Relaxed structures from a DFT study of dicobalt hexacarbonyl tert-butylacetylene adsorbed on amorphous HfO2 with 6.7 OH per nm²

They can include metastable forms and reference structures, such as a clean host or a free molecule. Learned potentials proposed many of the starting structures, and made any amorphous part.

A slab (C12Co2H38Hf56O132), relaxed in r2SCAN+rVV10 with the first 98 atoms held:
240
Lattice="15.2472 0 0 -0.319 15.6743 0 0 0 37" pbc="T T F"
H 7.604 2.005 5
H -0.179 9.842 5
O 8.225 2.324 5.655
O 0.442 10.161 5.655
H 1.45 0.731 6.021
H 4.524 0.803 6.006
H 8.914 8.568 6.021
H 11.988 8.641 6.006
O 8.821 7.727 6.479
O 1.038 15.564 6.479
O 3.826 1.022 6.627
O 11.291 8.86 6.627
H 10.919 1.131 6.691
H 3.136 8.968 6.691
O 7.547 5.319 6.869
O -0.236 13.156 6.869
O 5.129 7.232 7.066
O 12.593 15.069 7.066
Hf 7.816 3.453 7.209
H 10.625 4.383 7.22
Hf 0.033 11.29 7.209
H 2.842 12.22 7.22
O 5.897 3.012 7.3
O 10.089 3.586 7.311
O 13.361 10.85 7.3
O 2.306 11.423 7.311
O 10.721 0.922 7.61
Hf 7.031 7.106 7.559
O 2.938 8.759 7.61
Hf 14.495 14.944 7.559
O 2.511 3.734 7.75
O 9.975 11.571 7.75
O 11.856 6.194 7.916
Hf 10.344 7.409 7.914
O 4.073 14.031 7.916
Hf 2.561 15.247 7.914
Hf 4.123 2.649 7.981
H 1.353 7.215 7.958
Hf 11.587 10.486 7.981
H 8.817 15.052 7.958
O 14.827 1.235 8.287
O 7.044 9.072 8.287
O 0.89 6.638 8.578
O 8.354 14.475 8.578
O 14.596 4.25 8.751
Hf 4.214 7.455 8.782
O 6.813 12.088 8.751
Hf 11.678 15.292 8.782
O 8.764 6.704 8.932
O 0.981 14.541 8.932
Hf 10.463 2.474 9.042
Hf 2.68 10.312 9.042
O 3.262 1.059 9.13
O 8.433 2.797 9.117
Hf 1.417 4.688 9.109
O 10.726 8.896 9.13
O 0.65 10.634 9.117
Hf 8.881 12.526 9.109
Hf 13.088 5.505 9.356
O 3.423 5.713 9.389
O 6.07 6.754 9.431
Hf 5.305 13.342 9.356
O 10.887 13.55 9.389
O 13.534 14.591 9.431
O 11.571 4.074 9.567
O 3.788 11.911 9.567
O 12.37 1.489 9.836
Hf 14.381 2.308 9.78
O 4.587 9.326 9.836
Hf 6.598 10.145 9.78
O 4.514 3.097 9.872
O 11.978 10.934 9.872
O 10.217 0.44 9.973
O 13.995 7.212 9.951
O 2.434 8.277 9.973
O 6.212 15.049 9.951
O 1.076 2.909 10.215
O 8.54 10.746 10.215
O 6.831 4.718 10.661
Hf 7.788 6.702 10.7
Hf 0.68 7.495 10.69
O 14.295 12.555 10.661
Hf 0.005 14.54 10.7
Hf 8.144 15.332 10.69
Hf 4.758 4.939 10.828
Hf 12.222 12.776 10.828
Hf 2.804 2.056 10.92
Hf 10.268 9.893 10.92
O 0.854 5.526 10.956
O 8.318 13.363 10.956
O 11.955 6.266 11.061
O 4.172 14.104 11.061
O 10.081 2.694 11.168
Hf 8.046 3.218 11.179
O 13.575 4.257 11.203
O 2.298 10.531 11.168
Hf 0.263 11.055 11.179
O 5.792 12.095 11.203
O 1.738 0.351 11.337
O 14.597 0.89 11.263
O 7.278 1.348 11.329
O 9.205 8.182 11.342
O 6.813 8.716 11.258
O 14.746 9.182 11.333
O 1.403 13.026 11.545
O 3.052 4.079 11.6
Hf 11.315 4.387 11.632
O 9.189 5.189 11.551
O 10.511 11.916 11.597
Hf 3.532 12.225 11.636
Hf 11.373 0.888 11.745
Hf 3.599 8.739 11.746
O 4.586 6.866 11.788
Hf 13.141 7.793 11.785
O 12.05 14.702 11.789
Hf 5.359 15.64 11.766
O 4.216 1.245 12.162
O 11.689 9.094 12.154
O 9.628 0.075 12.468
O 12.14 2.621 12.485
O 1.855 7.917 12.465
O 4.353 10.466 12.513
Hf 14.965 4.724 12.6
O 14.568 6.729 12.596
Hf 7.167 12.568 12.615
O 6.759 14.569 12.606
O 7.347 6.656 12.728
O 14.807 14.501 12.727
O 5.154 4.573 12.925
O 12.612 12.405 12.919
Hf 0.577 0.932 12.992
Hf 8.034 8.768 12.986
O 2.189 2.279 13.24
O 7.884 3.571 13.246
O 9.646 10.108 13.229
O 7.141 10.598 13.24
O 0.099 11.414 13.245
O 14.935 2.764 13.258
O 10.691 4.787 13.525
O 2.911 12.665 13.519
Hf 3.085 4.215 13.586
Hf 10.541 12.049 13.582
Hf 5.466 6.687 13.739
O 11.814 0.541 13.834
O 1.395 5.274 13.794
Hf 8.743 5.501 13.753
O 4.045 8.375 13.837
O 8.847 13.105 13.805
Hf 0.952 13.35 13.753
Hf 12.934 14.527 13.753
H 15 7.117 13.913
H 7.215 14.989 13.924
O 5.946 1.397 14.014
O 13.424 9.24 14.005
Hf 13.134 2.314 14.14
O 13.425 4.5 14.076
O 9.431 7.587 14.087
Hf 11.132 8.857 14.147
O 5.63 12.336 14.1
O 1.663 15.426 14.068
Hf 3.674 1.024 14.167
O 12.253 7.082 14.202
Hf 5.362 10.159 14.173
O 4.462 14.924 14.306
O 14.25 0.582 14.395
Hf 6.19 3.416 14.382
Hf 2.185 7.298 14.36
O 6.475 8.404 14.402
Hf 13.648 11.269 14.374
Hf 9.655 15.128 14.378
O 3.733 5.955 14.636
O 11.195 13.781 14.62
O 4.116 3.035 14.829
O 0.121 7.371 14.837
O 11.569 10.856 14.817
O 7.587 15.24 14.844
O 6.827 5.374 14.867
O 14.274 13.213 14.86
Hf 11.896 5.291 15.056
Hf 4.085 13.107 15.087
O 11.997 3.127 15.694
O 9.806 5.332 15.709
O 4.111 10.949 15.663
O 1.974 13.155 15.701
Hf 6.264 0.317 15.807
Hf 13.746 8.169 15.779
O 10.098 0.682 15.95
O 2.246 8.623 15.866
H 3.354 10.366 15.877
H 11.265 2.551 15.988
O 6.672 2.45 16.175
O 11.667 8.658 16.22
O 14.122 10.292 16.167
O 4.205 0.869 16.251
H 7.952 7.272 16.333
O 6.909 10.584 16.358
H 1.58 13.614 16.448
H 9.331 0.751 16.539
H 9.464 5.816 16.469
H 1.475 8.674 16.453
H 4.145 1.753 16.632
O 13.023 6.245 16.577
H 11.605 9.529 16.63
O 5.212 14.067 16.616
H 4.895 7.931 16.687
H 7.162 2.637 16.98
H 5.644 5.446 16.965
H 14.556 10.479 17.003
C 7.3 9.965 17.245
C 7.831 7.391 17.401
O 7.379 0.396 17.492
H 12.941 6.221 17.533
O 14.856 8.264 17.472
H 5.463 13.819 17.506
C 4.606 7.932 17.741
H 3.553 7.659 17.791
H -0.145 7.464 17.941
H 4.179 5.297 17.951
C 5.247 5.524 17.978
H 7.363 15.312 17.993
H 4.713 8.949 18.125
C 6.886 7.317 18.351
O 8.35 3.841 18.504
C 5.451 6.939 18.546
Co 7.939 8.982 18.523
H 5.735 4.778 18.607
C 9.582 9.657 18.565
O 10.622 10.129 18.633
C 8.444 4.962 18.717
Co 8.611 6.675 19.035
C 10.384 6.823 18.964
O 11.526 6.886 19.018
C 5.023 6.966 20.01
C 7.202 9.616 20.022
H 3.967 6.697 20.084
H 5.147 7.956 20.45
H 5.594 6.249 20.602
C 8.288 6.77 20.785
O 6.722 10.069 20.954
O 8.079 6.861 21.904

A slab (C12Co2H38Hf56O132), relaxed in r2SCAN+rVV10 with the first 98 atoms held:
240
Lattice="15.2472 0 0 -0.319 15.6743 0 0 0 37" pbc="T T F"
H 7.604 2.005 5
H -0.179 9.842 5
O 8.225 2.324 5.655
O 0.442 10.161 5.655
H 1.45 0.731 6.021
H 4.524 0.803 6.006
H 8.914 8.568 6.021
H 11.988 8.641 6.006
O 8.821 7.727 6.479
O 1.038 15.564 6.479
O 3.826 1.022 6.627
O 11.291 8.86 6.627
H 10.919 1.131 6.691
H 3.136 8.968 6.691
O 7.547 5.319 6.869
O -0.236 13.156 6.869
O 5.129 7.232 7.066
O 12.593 15.069 7.066
Hf 7.816 3.453 7.209
H 10.625 4.383 7.22
Hf 0.033 11.29 7.209
H 2.842 12.22 7.22
O 5.897 3.012 7.3
O 10.089 3.586 7.311
O 13.361 10.85 7.3
O 2.306 11.423 7.311
O 10.721 0.922 7.61
Hf 7.031 7.106 7.559
O 2.938 8.759 7.61
Hf 14.495 14.944 7.559
O 2.511 3.734 7.75
O 9.975 11.571 7.75
O 11.856 6.194 7.916
Hf 10.344 7.409 7.914
O 4.073 14.031 7.916
Hf 2.561 15.247 7.914
Hf 4.123 2.649 7.981
H 1.353 7.215 7.958
Hf 11.587 10.486 7.981
H 8.817 15.052 7.958
O 14.827 1.235 8.287
O 7.044 9.072 8.287
O 0.89 6.638 8.578
O 8.354 14.475 8.578
O 14.596 4.25 8.751
Hf 4.214 7.455 8.782
O 6.813 12.088 8.751
Hf 11.678 15.292 8.782
O 8.764 6.704 8.932
O 0.981 14.541 8.932
Hf 10.463 2.474 9.042
Hf 2.68 10.312 9.042
O 3.262 1.059 9.13
O 8.433 2.797 9.117
Hf 1.417 4.688 9.109
O 10.726 8.896 9.13
O 0.65 10.634 9.117
Hf 8.881 12.526 9.109
Hf 13.088 5.505 9.356
O 3.423 5.713 9.389
O 6.07 6.754 9.431
Hf 5.305 13.342 9.356
O 10.887 13.55 9.389
O 13.534 14.591 9.431
O 11.571 4.074 9.567
O 3.788 11.911 9.567
O 12.37 1.489 9.836
Hf 14.381 2.308 9.78
O 4.587 9.326 9.836
Hf 6.598 10.145 9.78
O 4.514 3.097 9.872
O 11.978 10.934 9.872
O 10.217 0.44 9.973
O 13.995 7.212 9.951
O 2.434 8.277 9.973
O 6.212 15.049 9.951
O 1.076 2.909 10.215
O 8.54 10.746 10.215
O 6.831 4.718 10.661
Hf 7.788 6.702 10.7
Hf 0.68 7.495 10.69
O 14.295 12.555 10.661
Hf 0.005 14.54 10.7
Hf 8.144 15.332 10.69
Hf 4.758 4.939 10.828
Hf 12.222 12.776 10.828
Hf 2.804 2.056 10.92
Hf 10.268 9.893 10.92
O 0.854 5.526 10.956
O 8.318 13.363 10.956
O 11.955 6.266 11.061
O 4.172 14.104 11.061
O 10.081 2.694 11.168
Hf 8.046 3.218 11.179
O 13.575 4.257 11.203
O 2.298 10.531 11.168
Hf 0.263 11.055 11.179
O 5.792 12.095 11.203
O 1.733 0.351 11.333
O 14.593 0.89 11.267
O 7.279 1.346 11.329
O 9.202 8.186 11.337
O 6.814 8.725 11.264
O 14.742 9.185 11.33
O 9.19 5.188 11.545
O 3.048 4.077 11.598
Hf 11.307 4.394 11.632
O 10.513 11.916 11.597
Hf 3.529 12.226 11.634
O 1.409 13.029 11.552
Hf 11.372 0.892 11.744
Hf 3.591 8.725 11.745
O 4.588 6.864 11.79
Hf 13.142 7.802 11.771
O 12.047 14.703 11.789
Hf 5.359 15.641 11.768
O 4.213 1.24 12.164
O 11.681 9.084 12.159
O 9.628 0.075 12.465
O 12.134 2.624 12.489
O 1.848 7.912 12.468
O 4.354 10.459 12.488
Hf 14.957 4.732 12.609
O 14.548 6.731 12.605
Hf 7.171 12.564 12.608
O 6.76 14.565 12.602
O 7.346 6.659 12.728
O 14.809 14.496 12.726
O 5.152 4.563 12.917
O 12.616 12.403 12.916
Hf 0.578 0.929 12.993
Hf 8.041 8.766 12.992
O 2.187 2.27 13.238
O 7.885 3.569 13.243
O 9.653 10.113 13.24
O 0.103 11.409 13.242
O 14.934 2.766 13.258
O 7.151 10.601 13.257
O 10.697 4.808 13.524
O 2.919 12.637 13.529
Hf 3.08 4.209 13.585
Hf 10.549 12.046 13.583
Hf 12.935 14.523 13.74
O 11.81 0.54 13.843
O 1.389 5.27 13.802
Hf 8.739 5.509 13.76
Hf 5.473 6.684 13.752
O 4.034 8.376 13.834
O 8.857 13.109 13.8
Hf 0.967 13.351 13.753
H 15.006 7.153 13.92
H 7.211 14.987 13.912
O 5.946 1.391 14.014
O 13.41 9.23 14.008
Hf 13.136 2.321 14.135
O 13.418 4.494 14.095
O 9.448 7.582 14.066
Hf 5.351 10.148 14.141
O 5.635 12.33 14.09
O 1.667 15.406 14.054
Hf 3.674 1.021 14.172
Hf 11.14 8.859 14.163
O 12.244 7.084 14.281
O 4.463 14.919 14.302
O 14.245 0.578 14.393
Hf 6.189 3.422 14.376
Hf 2.198 7.288 14.378
O 6.469 8.416 14.394
Hf 13.658 11.255 14.369
Hf 9.65 15.114 14.368
O 3.737 5.941 14.62
O 11.204 13.781 14.63
O 4.114 3.026 14.823
O 0.131 7.406 14.839
O 11.583 10.869 14.825
O 7.589 15.238 14.831
O 6.817 5.369 14.858
O 14.275 13.213 14.854
Hf 11.879 5.282 15.084
Hf 4.104 13.111 15.088
O 11.989 3.116 15.7
O 9.774 5.297 15.7
O 4.22 10.945 15.712
O 2.001 13.146 15.707
Hf 6.278 0.323 15.806
Hf 13.739 8.155 15.804
O 10.084 0.643 15.967
H 11.237 2.56 15.977
O 2.323 8.508 15.957
H 3.496 10.36 16.006
O 6.682 2.45 16.165
O 11.677 8.7 16.242
O 14.164 10.287 16.153
O 4.217 0.848 16.251
H 12.453 0.349 16.535
H 9.291 0.708 16.525
H 9.38 5.69 16.483
H 1.625 13.595 16.47
O 1.052 1.452 16.586
O 13.014 6.245 16.594
H 1.558 8.559 16.551
H 11.607 9.581 16.629
O 5.248 14.066 16.608
H 4.124 1.719 16.655
H 7.165 2.635 16.975
H 14.66 10.449 16.959
H 12.423 13.056 16.976
H 14.828 13.839 17.025
C 0.202 1.347 17.347
H 13.315 5.879 17.428
H 5.585 13.752 17.449
C 12.836 0.322 17.542
O 7.433 0.413 17.469
O 14.852 8.265 17.492
H 15.067 7.514 18.048
C 12.507 12.835 18.041
H 7.406 15.332 17.983
C 14.881 13.63 18.095
H 12.857 11.806 18.156
H -0.025 12.599 18.228
O 10.373 3.04 18.457
C 13.785 3.038 18.54
H 11.515 12.903 18.489
C 13.029 15.198 18.484
Co 14.176 1.318 18.553
O 13.557 4.162 18.598
H 0.358 14.294 18.574
C 13.492 13.793 18.732
C 10.989 2.131 18.774
O 9.371 14.504 19.009
C 10.264 15.217 19.094
Co 11.913 0.663 19.213
C 15.12 1.082 20.048
C 13.563 13.473 20.224
H 13.928 12.454 20.366
H 12.576 13.547 20.685
H 14.238 14.151 20.748
C 12.209 0.677 20.971
O 0.503 0.931 20.989
O 12.429 0.688 22.092

A slab (C12Co2H38Hf56O132), relaxed in r2SCAN+rVV10 with the first 98 atoms held:
240
Lattice="15.2472 0 0 -0.319 15.6743 0 0 0 37" pbc="T T F"
H 7.604 2.005 5
H -0.179 9.842 5
O 8.225 2.324 5.655
O 0.442 10.161 5.655
H 1.45 0.731 6.021
H 4.524 0.803 6.006
H 8.914 8.568 6.021
H 11.988 8.641 6.006
O 8.821 7.727 6.479
O 1.038 15.564 6.479
O 3.826 1.022 6.627
O 11.291 8.86 6.627
H 10.919 1.131 6.691
H 3.136 8.968 6.691
O 7.547 5.319 6.869
O -0.236 13.156 6.869
O 5.129 7.232 7.066
O 12.593 15.069 7.066
Hf 7.816 3.453 7.209
H 10.625 4.383 7.22
Hf 0.033 11.29 7.209
H 2.842 12.22 7.22
O 5.897 3.012 7.3
O 10.089 3.586 7.311
O 13.361 10.85 7.3
O 2.306 11.423 7.311
O 10.721 0.922 7.61
Hf 7.031 7.106 7.559
O 2.938 8.759 7.61
Hf 14.495 14.944 7.559
O 2.511 3.734 7.75
O 9.975 11.571 7.75
O 11.856 6.194 7.916
Hf 10.344 7.409 7.914
O 4.073 14.031 7.916
Hf 2.561 15.247 7.914
Hf 4.123 2.649 7.981
H 1.353 7.215 7.958
Hf 11.587 10.486 7.981
H 8.817 15.052 7.958
O 14.827 1.235 8.287
O 7.044 9.072 8.287
O 0.89 6.638 8.578
O 8.354 14.475 8.578
O 14.596 4.25 8.751
Hf 4.214 7.455 8.782
O 6.813 12.088 8.751
Hf 11.678 15.292 8.782
O 8.764 6.704 8.932
O 0.981 14.541 8.932
Hf 10.463 2.474 9.042
Hf 2.68 10.312 9.042
O 3.262 1.059 9.13
O 8.433 2.797 9.117
Hf 1.417 4.688 9.109
O 10.726 8.896 9.13
O 0.65 10.634 9.117
Hf 8.881 12.526 9.109
Hf 13.088 5.505 9.356
O 3.423 5.713 9.389
O 6.07 6.754 9.431
Hf 5.305 13.342 9.356
O 10.887 13.55 9.389
O 13.534 14.591 9.431
O 11.571 4.074 9.567
O 3.788 11.911 9.567
O 12.37 1.489 9.836
Hf 14.381 2.308 9.78
O 4.587 9.326 9.836
Hf 6.598 10.145 9.78
O 4.514 3.097 9.872
O 11.978 10.934 9.872
O 10.217 0.44 9.973
O 13.995 7.212 9.951
O 2.434 8.277 9.973
O 6.212 15.049 9.951
O 1.076 2.909 10.215
O 8.54 10.746 10.215
O 6.831 4.718 10.661
Hf 7.788 6.702 10.7
Hf 0.68 7.495 10.69
O 14.295 12.555 10.661
Hf 0.005 14.54 10.7
Hf 8.144 15.332 10.69
Hf 4.758 4.939 10.828
Hf 12.222 12.776 10.828
Hf 2.804 2.056 10.92
Hf 10.268 9.893 10.92
O 0.854 5.526 10.956
O 8.318 13.363 10.956
O 11.955 6.266 11.061
O 4.172 14.104 11.061
O 10.081 2.694 11.168
Hf 8.046 3.218 11.179
O 13.575 4.257 11.203
O 2.298 10.531 11.168
Hf 0.263 11.055 11.179
O 5.792 12.095 11.203
O 1.739 0.351 11.337
O 14.598 0.89 11.263
O 7.278 1.349 11.329
O 9.206 8.182 11.342
O 6.814 8.716 11.258
O 14.746 9.182 11.333
O 1.403 13.026 11.545
O 3.053 4.079 11.6
Hf 11.316 4.387 11.632
O 9.189 5.189 11.551
O 10.511 11.916 11.597
Hf 3.533 12.225 11.636
Hf 11.373 0.888 11.745
Hf 3.599 8.739 11.747
O 4.586 6.866 11.788
Hf 13.142 7.793 11.785
O 12.05 14.703 11.789
Hf 5.358 15.64 11.766
O 4.218 1.247 12.162
O 11.69 9.095 12.153
O 9.628 0.075 12.469
O 12.14 2.621 12.485
O 1.856 7.917 12.466
O 4.353 10.466 12.513
Hf 14.966 4.724 12.6
O 14.569 6.729 12.595
Hf 7.168 12.569 12.614
O 6.76 14.57 12.605
O 7.348 6.656 12.728
O 14.807 14.501 12.728
O 5.154 4.574 12.925
O 12.613 12.405 12.918
Hf 0.578 0.932 12.993
Hf 8.034 8.768 12.985
O 2.19 2.279 13.24
O 7.883 3.572 13.247
O 9.646 10.108 13.23
O 7.141 10.599 13.239
O 0.1 11.414 13.245
O 14.936 2.764 13.258
O 10.69 4.786 13.525
O 2.911 12.665 13.519
Hf 3.085 4.215 13.586
Hf 10.542 12.05 13.582
Hf 5.466 6.688 13.739
O 11.814 0.541 13.835
O 1.395 5.274 13.795
Hf 8.743 5.502 13.754
O 4.045 8.376 13.838
O 8.848 13.105 13.805
Hf 0.953 13.351 13.753
Hf 12.934 14.527 13.753
H 15.002 7.118 13.91
H 7.215 14.99 13.925
O 5.947 1.399 14.017
O 13.425 9.241 14.004
Hf 13.134 2.314 14.139
O 13.425 4.501 14.074
O 9.431 7.589 14.088
Hf 11.133 8.857 14.146
O 5.629 12.337 14.097
O 1.664 15.426 14.068
Hf 3.675 1.025 14.167
O 12.253 7.082 14.2
Hf 5.363 10.16 14.173
O 4.463 14.926 14.304
O 14.25 0.582 14.394
Hf 6.191 3.418 14.383
Hf 2.187 7.298 14.361
O 6.476 8.406 14.402
Hf 13.649 11.27 14.374
Hf 9.655 15.127 14.379
O 3.734 5.955 14.636
O 11.196 13.781 14.619
O 4.116 3.036 14.83
O 0.122 7.373 14.835
O 11.569 10.856 14.817
O 7.588 15.241 14.844
O 6.828 5.376 14.867
O 14.274 13.214 14.859
Hf 11.896 5.292 15.055
Hf 4.086 13.11 15.085
O 11.999 3.128 15.695
O 9.808 5.335 15.709
O 4.117 10.952 15.667
O 1.976 13.156 15.701
Hf 6.267 0.32 15.808
Hf 13.748 8.169 15.778
O 2.248 8.616 15.872
H 3.361 10.371 15.886
O 10.101 0.677 15.954
H 11.268 2.554 15.991
O 6.674 2.454 16.176
O 11.67 8.659 16.219
O 14.124 10.292 16.166
O 4.206 0.868 16.251
H 8.009 7.323 16.331
O 6.932 10.616 16.34
H 1.582 13.613 16.449
H 9.336 0.745 16.544
H 9.469 5.825 16.467
H 1.475 8.668 16.456
H 4.144 1.751 16.634
O 13.024 6.246 16.575
H 11.613 9.533 16.624
O 5.216 14.069 16.613
H 4.955 7.994 16.674
H 7.166 2.641 16.981
H 5.678 5.508 16.963
H 14.558 10.48 17.002
C 7.336 10.011 17.231
C 7.882 7.445 17.398
O 7.383 0.4 17.492
H 12.952 6.219 17.532
O 14.859 8.264 17.47
H 5.475 13.812 17.499
C 4.658 8 17.726
H 3.604 7.729 17.768
H -0.143 7.464 17.941
H 4.216 5.368 17.957
C 5.285 5.591 17.978
H 7.362 15.318 18
H 4.765 9.018 18.108
C 6.934 7.377 18.345
O 8.384 3.899 18.525
C 5.496 7.008 18.538
Co 7.988 9.042 18.513
C 9.63 9.72 18.542
H 5.774 4.845 18.608
O 10.669 10.196 18.603
C 8.483 5.02 18.73
Co 8.654 6.736 19.038
C 10.429 6.882 18.972
O 11.57 6.944 19.031
C 5.066 7.045 20.002
C 7.258 9.686 20.011
H 4.008 6.785 20.076
H 5.198 8.036 20.437
H 5.63 6.326 20.597
C 8.329 6.841 20.788
O 6.785 10.145 20.943
O 8.119 6.938 21.905

A slab (C12Co2H38Hf56O132), relaxed in r2SCAN+rVV10 with the first 98 atoms held:
240
Lattice="15.2472 0 0 -0.319 15.6743 0 0 0 37" pbc="T T F"
H 7.604 2.005 5
H -0.179 9.842 5
O 8.225 2.324 5.655
O 0.442 10.161 5.655
H 1.45 0.731 6.021
H 4.524 0.803 6.006
H 8.914 8.568 6.021
H 11.988 8.641 6.006
O 8.821 7.727 6.479
O 1.038 15.564 6.479
O 3.826 1.022 6.627
O 11.291 8.86 6.627
H 10.919 1.131 6.691
H 3.136 8.968 6.691
O 7.547 5.319 6.869
O -0.236 13.156 6.869
O 5.129 7.232 7.066
O 12.593 15.069 7.066
Hf 7.816 3.453 7.209
H 10.625 4.383 7.22
Hf 0.033 11.29 7.209
H 2.842 12.22 7.22
O 5.897 3.012 7.3
O 10.089 3.586 7.311
O 13.361 10.85 7.3
O 2.306 11.423 7.311
O 10.721 0.922 7.61
Hf 7.031 7.106 7.559
O 2.938 8.759 7.61
Hf 14.495 14.944 7.559
O 2.511 3.734 7.75
O 9.975 11.571 7.75
O 11.856 6.194 7.916
Hf 10.344 7.409 7.914
O 4.073 14.031 7.916
Hf 2.561 15.247 7.914
Hf 4.123 2.649 7.981
H 1.353 7.215 7.958
Hf 11.587 10.486 7.981
H 8.817 15.052 7.958
O 14.827 1.235 8.287
O 7.044 9.072 8.287
O 0.89 6.638 8.578
O 8.354 14.475 8.578
O 14.596 4.25 8.751
Hf 4.214 7.455 8.782
O 6.813 12.088 8.751
Hf 11.678 15.292 8.782
O 8.764 6.704 8.932
O 0.981 14.541 8.932
Hf 10.463 2.474 9.042
Hf 2.68 10.312 9.042
O 3.262 1.059 9.13
O 8.433 2.797 9.117
Hf 1.417 4.688 9.109
O 10.726 8.896 9.13
O 0.65 10.634 9.117
Hf 8.881 12.526 9.109
Hf 13.088 5.505 9.356
O 3.423 5.713 9.389
O 6.07 6.754 9.431
Hf 5.305 13.342 9.356
O 10.887 13.55 9.389
O 13.534 14.591 9.431
O 11.571 4.074 9.567
O 3.788 11.911 9.567
O 12.37 1.489 9.836
Hf 14.381 2.308 9.78
O 4.587 9.326 9.836
Hf 6.598 10.145 9.78
O 4.514 3.097 9.872
O 11.978 10.934 9.872
O 10.217 0.44 9.973
O 13.995 7.212 9.951
O 2.434 8.277 9.973
O 6.212 15.049 9.951
O 1.076 2.909 10.215
O 8.54 10.746 10.215
O 6.831 4.718 10.661
Hf 7.788 6.702 10.7
Hf 0.68 7.495 10.69
O 14.295 12.555 10.661
Hf 0.005 14.54 10.7
Hf 8.144 15.332 10.69
Hf 4.758 4.939 10.828
Hf 12.222 12.776 10.828
Hf 2.804 2.056 10.92
Hf 10.268 9.893 10.92
O 0.854 5.526 10.956
O 8.318 13.363 10.956
O 11.955 6.266 11.061
O 4.172 14.104 11.061
O 10.081 2.694 11.168
Hf 8.046 3.218 11.179
O 13.575 4.257 11.203
O 2.298 10.531 11.168
Hf 0.263 11.055 11.179
O 5.792 12.095 11.203
O 1.734 0.349 11.335
O 14.593 0.89 11.268
O 7.28 1.347 11.331
O 9.202 8.187 11.338
O 6.815 8.725 11.263
O 14.741 9.185 11.329
O 9.192 5.189 11.549
O 1.408 13.03 11.55
O 3.048 4.08 11.598
Hf 11.308 4.393 11.634
O 10.512 11.916 11.597
Hf 3.536 12.223 11.633
Hf 11.371 0.896 11.743
Hf 3.59 8.725 11.746
O 4.588 6.865 11.79
Hf 13.143 7.803 11.767
O 12.048 14.704 11.786
Hf 5.358 15.634 11.78
O 4.221 1.251 12.156
O 11.68 9.081 12.163
O 9.633 0.077 12.469
O 12.133 2.626 12.495
O 1.845 7.913 12.469
O 4.357 10.457 12.488
Hf 14.955 4.731 12.611
O 14.541 6.729 12.608
Hf 7.176 12.565 12.608
O 6.779 14.569 12.599
O 7.346 6.661 12.728
O 14.809 14.497 12.726
O 5.152 4.566 12.918
O 12.616 12.404 12.913
Hf 0.575 0.93 12.993
Hf 8.039 8.768 12.993
O 2.187 2.271 13.229
O 7.886 3.574 13.244
O 9.652 10.113 13.24
O 0.104 11.407 13.239
O 14.93 2.764 13.26
O 7.149 10.602 13.26
O 10.698 4.805 13.531
O 2.914 12.629 13.525
Hf 3.079 4.21 13.584
Hf 10.546 12.047 13.582
Hf 0.972 13.349 13.742
Hf 12.929 14.529 13.731
O 11.816 0.54 13.835
O 1.387 5.271 13.801
Hf 8.739 5.511 13.76
Hf 5.472 6.687 13.752
O 4.032 8.377 13.834
O 8.858 13.11 13.802
H 14.999 7.15 13.929
H 7.226 14.988 13.907
O 5.953 1.4 14.008
O 13.413 9.225 14.01
Hf 13.135 2.316 14.144
O 13.415 4.495 14.095
O 9.447 7.584 14.069
Hf 5.349 10.151 14.145
O 5.636 12.339 14.081
O 1.665 15.412 14.056
Hf 3.673 1.02 14.155
Hf 11.138 8.86 14.169
O 4.47 14.92 14.235
O 12.244 7.085 14.306
O 14.248 0.573 14.399
Hf 6.188 3.427 14.374
Hf 2.195 7.288 14.38
O 6.467 8.418 14.394
Hf 13.653 11.246 14.359
Hf 9.66 15.122 14.376
O 3.736 5.942 14.62
O 11.207 13.78 14.624
O 4.111 3.022 14.82
O 0.126 7.403 14.846
O 11.582 10.866 14.82
O 14.277 13.206 14.847
O 7.596 15.238 14.831
O 6.818 5.373 14.859
Hf 11.881 5.278 15.088
Hf 4.105 13.123 15.074
O 11.994 3.113 15.711
O 9.775 5.314 15.71
O 4.216 10.966 15.701
O 2.002 13.177 15.7
Hf 6.281 0.326 15.789
Hf 13.739 8.162 15.812
O 10.097 0.658 15.968
H 11.266 2.531 15.997
O 2.323 8.507 15.955
H 3.494 10.396 16.026
O 4.209 0.839 16.24
O 6.673 2.45 16.165
O 11.678 8.699 16.25
O 14.157 10.3 16.152
H 9.317 0.714 16.542
H 9.387 5.775 16.459
H 1.625 13.648 16.454
O 1.144 1.542 16.633
H 4.133 1.725 16.615
O 13.024 6.234 16.612
H 1.565 8.581 16.554
H 14.677 13.688 16.612
O 5.237 14.083 16.59
H 11.606 9.565 16.667
H 13.228 0.629 16.977
H 7.127 2.633 16.991
H 14.648 10.475 16.959
H 11.854 13.958 17.195
C 1.074 0.73 17.438
O 7.395 0.415 17.481
H 13.332 5.934 17.467
O 14.849 8.28 17.498
H 5.132 14.029 17.543
C 14.751 13.971 17.663
C 12.971 0.811 18.024
H 7.291 15.288 17.963
H 11.967 1.237 18.055
H -0.127 7.546 18.052
C 11.624 14.217 18.231
H 10.649 14.709 18.244
H 13.678 1.534 18.436
O 1.975 11.252 18.489
C 14.028 14.55 18.626
Co 0.655 15.183 18.693
C 1.124 11.929 18.838
H 11.555 13.299 18.816
C 2.337 14.644 18.761
C 12.677 15.171 18.819
O 3.422 14.296 18.899
O 12.897 11.005 19.22
C 13.72 11.799 19.259
Co -0.242 12.983 19.317
C 0.813 0.498 20.166
C 12.364 15.44 20.288
H 11.686 0.202 20.38
H 13.397 0.46 20.73
H 12.384 14.513 20.865
O 0.727 1.168 21.088
C -0.155 13.281 21.069
O -0.099 13.507 22.188
